Relaxed point defects in Be2MgSe3 (Cmc21)

Each is one defect in a periodic cell, named by the atoms that it adds and removes. Nearby atoms may have rearranged, and its site needn't be the most stable one. Unless it was free, the lattice is the bulk crystal's, which may come from another functional.

Be in place of one Se atom (Be25Mg12Se35, charge -1, atomic moments summing to 0.5 μB), loosely relaxed in r2SCAN+rVV10:
72
Lattice="5.7486 -9.9564 0 5.7486 9.9564 0 0 0 12.3888" pbc="T T T"
Mg 5.758 -4.546 0.02
Be 7.738 -1.1 0.001
Mg 5.713 2.092 0.011
Be 9.566 2.219 0.043
Be 7.686 5.531 0.003
Mg 5.75 8.764 0.048
Be 2.147 2.203 0.114
Be 2.6 2.908 2.138
Se 3.521 -0.929 2.202
Se 3.441 5.345 2.236
Se 7.76 5.633 2.247
Se 7.92 -1.064 2.251
Se 9.487 2.324 2.278
Se 5.914 1.894 2.532
Se 5.558 -4.476 2.57
Se 5.71 8.696 2.58
Mg 6.264 -8.133 2.912
Be 3.775 1.227 2.91
Mg 5.665 4.372 3.041
Be 3.668 -5.551 3.095
Be 9.548 -2.28 3.133
Be 1.895 -2.236 3.08
Mg 5.668 -1.99 3.056
Be 7.894 1.01 3.116
Be 7.321 -5.611 3.265
Se 2.133 -2.342 5.331
Se 3.578 1.019 5.269
Se 3.561 -5.661 5.355
Se 7.793 -5.59 5.443
Se 9.361 -2.357 5.359
Se 7.938 0.971 5.365
Se 5.777 -8.591 5.511
Se 5.743 -1.941 5.61
Se 5.705 4.622 5.599
Mg 5.743 2.103 6.084
Mg 5.755 8.837 6.065
Mg 5.659 -4.436 6.166
Be 7.735 -1.078 6.215
Be 3.755 -1.03 6.162
Be 9.577 2.237 6.2
Be 1.955 2.259 6.194
Be 3.748 5.557 6.222
Be 7.678 5.55 6.196
Se 3.606 -1.031 8.413
Se 2.149 2.299 8.434
Se 7.863 5.61 8.445
Se 7.895 -1.029 8.465
Se 9.414 2.289 8.462
Se 3.622 5.62 8.462
Se 5.727 -4.653 8.713
Se 5.777 1.944 8.651
Se 5.741 8.624 8.66
Mg 5.739 4.425 9.247
Mg 5.797 -8.815 9.33
Be 3.772 -5.594 9.311
Be 7.705 -5.594 9.275
Be 1.943 -2.273 9.276
Be 9.547 -2.277 9.314
Mg 5.739 -2.162 9.272
Be 3.8 1.028 9.251
Be 7.746 1.042 9.305
Se 7.857 -5.7 11.505
Se 2.106 -2.361 11.522
Se 3.655 0.917 11.464
Se 3.607 -5.675 11.559
Se 9.381 -2.37 11.567
Se 7.896 0.977 11.557
Se 5.761 -2.043 11.822
Se 5.723 4.582 11.799
Se 5.825 -8.654 11.888
Be 3.769 -1.109 12.368
Be 3.728 5.482 12.377

Be in place of one Se atom (Be25Mg12Se35, charge -3, atomic moments summing to 0.4 μB), relaxed in r2SCAN+rVV10:
72
Lattice="5.7486 -9.9564 0 5.7486 9.9564 0 0 0 12.3888" pbc="T T T"
Be 3.803 -1.09 -0.001
Be 7.678 -1.092 0.002
Be 1.897 2.23 -0.001
Be 9.588 2.227 0.011
Be 3.792 5.607 0
Be 7.695 5.606 0.01
Se 2.081 2.278 2.244
Se 3.634 5.646 2.236
Se 7.866 5.643 2.246
Se 3.67 -1.033 2.254
Se 7.821 -1.03 2.256
Se 9.44 2.257 2.262
Se 5.744 8.663 2.432
Se 5.742 -4.667 2.507
Se 5.751 2.024 2.501
Be 3.758 -5.616 3.104
Be 7.734 -5.599 3.094
Be 1.945 -2.23 3.098
Be 9.539 -2.228 3.094
Be 3.774 1.066 3.092
Be 7.726 1.065 3.103
Mg 5.746 4.503 3.124
Mg 5.745 -2.221 3.256
Mg 5.786 -8.818 3.534
Se 3.448 -5.663 5.301
Se 8.043 -5.615 5.287
Se 2.082 -2.253 5.337
Se 9.381 -2.259 5.332
Se 3.696 0.971 5.326
Se 7.778 0.966 5.34
Se 5.751 4.696 5.672
Se 5.733 -2.175 5.767
Be 5.741 -8.365 5.866
Mg 5.712 9.172 5.966
Be 1.956 2.172 6.13
Be 3.83 -1.086 6.163
Be 7.639 -1.092 6.166
Be 9.52 2.118 6.221
Mg 5.738 2.171 6.192
Be 3.783 5.664 6.18
Be 7.72 5.656 6.182
Mg 5.751 -5.94 6.329
Mg 5.712 -8.626 8.359
Se 3.596 -0.963 8.443
Se 7.885 -0.96 8.445
Se 3.597 5.706 8.446
Se 2.298 2.389 8.482
Se 9.143 2.399 8.523
Se 7.887 5.716 8.451
Se 5.737 8.675 8.635
Se 5.733 -4.765 8.677
Se 5.726 1.99 8.76
Mg 5.74 -2.229 9.012
Mg 5.743 4.522 9.187
Be 7.746 -5.569 9.335
Be 1.923 -2.18 9.276
Be 9.553 -2.183 9.274
Be 3.722 -5.556 9.352
Be 3.784 1.073 9.354
Be 7.662 1.067 9.37
Se 2.103 -2.285 11.541
Se 9.374 -2.287 11.54
Se 5.741 -8.541 11.558
Se 3.583 -5.621 11.591
Se 7.896 -5.616 11.575
Se 3.611 0.988 11.585
Se 7.86 0.992 11.597
Se 5.742 -2.006 11.671
Se 5.744 4.676 11.76
Mg 5.742 -4.47 12.349
Mg 5.735 2.184 12.346
Mg 5.739 8.952 12.276

One Mg vacancy (Be48Mg23Se72, charge -2), relaxed in r2SCAN+rVV10:
143
Lattice="0 -13.2752 6.1944 11.4972 6.6376 6.1944 -11.4972 6.6376 6.1944" pbc="T T T"
Se -2.039 2.272 2.271
Se 2.041 2.272 2.272
Se 0.001 -1.255 2.646
Mg 0.001 -5.463 3.054
Be -1.896 -2.238 3.084
Be 1.898 -2.239 3.085
Be -3.685 1.097 3.065
Be 3.687 1.097 3.065
Se -2.143 -2.339 5.341
Se 2.144 -2.339 5.341
Se -3.597 0.995 5.333
Se 3.599 0.996 5.333
Se -2.151 4.312 5.33
Se 2.152 4.311 5.33
Se 0.001 -11.915 5.594
Se 0 -5.308 5.609
Se -5.752 -1.971 5.595
Se 5.753 -1.971 5.595
Se 0.001 1.397 5.594
Se -5.761 4.657 5.602
Se 5.762 4.657 5.602
Mg 0.001 -1.071 5.971
Mg -5.72 2.149 6.132
Mg 5.722 2.149 6.132
Mg 0.001 5.437 6.103
Mg 0.001 -7.819 6.172
Be -1.967 -4.382 6.194
Be 1.968 -4.382 6.194
Be -3.767 -1.057 6.178
Be 3.768 -1.057 6.178
Be -1.915 2.239 6.188
Be 1.916 2.239 6.189
Be -7.74 5.569 6.198
Be -3.778 5.564 6.183
Be 3.779 5.564 6.183
Be 7.741 5.568 6.199
Se -3.612 -7.633 8.436
Se 3.614 -7.632 8.435
Se -2.131 -4.321 8.44
Se 2.132 -4.321 8.44
Se -7.875 -1.006 8.438
Se -3.62 -0.994 8.432
Se 3.621 -0.994 8.432
Se 7.877 -1.006 8.438
Se -9.368 2.313 8.432
Se -2.17 2.34 8.447
Se 2.172 2.34 8.448
Se 9.369 2.314 8.432
Se -7.9 5.637 8.433
Se -3.624 5.647 8.436
Se 3.625 5.647 8.436
Se 7.901 5.637 8.434
Se -2.126 8.965 8.438
Se 2.127 8.965 8.438
Se 0.001 -1.369 8.61
Se 0.001 -7.991 8.715
Se -5.756 -4.661 8.694
Se 5.758 -4.661 8.694
Se -5.756 1.977 8.696
Se 5.758 1.977 8.696
Se 0.001 5.283 8.678
Se -5.756 8.601 8.712
Se 5.757 8.601 8.712
Mg 0.001 1.154 9.068
Mg -5.729 -8.81 9.239
Mg 5.731 -8.81 9.239
Mg 0.001 -5.502 9.237
Mg -5.741 -2.162 9.243
Mg 5.742 -2.162 9.243
Mg -5.772 4.492 9.227
Mg 5.773 4.492 9.227
Mg 0.001 7.784 9.226
Be -1.97 -8.979 9.258
Be 1.972 -8.979 9.258
Be -7.73 -5.574 9.294
Be -3.781 -5.578 9.287
Be 3.783 -5.577 9.287
Be 7.732 -5.574 9.294
Be -9.53 -2.259 9.299
Be 9.532 -2.259 9.299
Be -1.953 -2.246 9.264
Be 1.955 -2.246 9.265
Be -7.726 1.067 9.282
Be -3.787 1.07 9.294
Be 3.789 1.07 9.294
Be 7.727 1.067 9.282
Be -1.976 4.389 9.288
Be 1.978 4.389 9.288
Be -3.787 7.712 9.288
Be 3.788 7.712 9.288
Se -7.888 -5.642 11.532
Se -3.631 -5.633 11.537
Se 3.632 -5.632 11.537
Se 7.89 -5.643 11.532
Se -9.364 -2.329 11.537
Se -2.12 -2.32 11.52
Se 2.121 -2.32 11.52
Se 9.365 -2.328 11.537
Se -7.878 0.993 11.53
Se -3.623 0.993 11.539
Se 3.624 0.993 11.539
Se 7.879 0.993 11.53
Se -2.127 4.323 11.535
Se 2.128 4.323 11.535
Se -3.618 7.645 11.535
Se 3.619 7.645 11.535
Se -2.08 10.974 11.547
Se 2.081 10.974 11.547
Se 0.001 1.353 11.695
Se 0 -5.308 11.799
Se -5.745 -1.982 11.796
Se 5.746 -1.982 11.796
Se 0 7.975 11.781
Mg 0.001 -1.131 12.305
Mg -5.753 2.164 12.334
Mg 5.754 2.164 12.334
Mg 0.001 5.484 12.346
Mg -5.773 -4.487 12.363
Mg 5.774 -4.487 12.363
Be -1.969 -4.386 12.383
Be 1.97 -4.386 12.383
Be -7.724 -1.07 12.392
Be -3.774 -1.075 12.39
Be 3.775 -1.074 12.389
Be 7.724 -1.07 12.392
Be -1.954 2.246 12.365
Be 1.955 2.246 12.365
Be -3.778 5.578 12.386
Be 3.779 5.578 12.385
Be -1.962 8.902 12.387
Be 1.963 8.902 12.387
Be -9.534 -4.39 12.476
Be 9.535 -4.39 12.475
Mg 0.001 12.19 12.537
Se -3.621 -1.006 14.637
Se 3.622 -1.007 14.637
Se -2.115 2.315 14.612
Se 2.116 2.315 14.613
Se 0.001 -1.337 14.855
Se 0.001 5.301 14.897
Be -1.952 -2.243 15.496
Be 1.954 -2.243 15.497
Mg 0.001 1.15 15.468
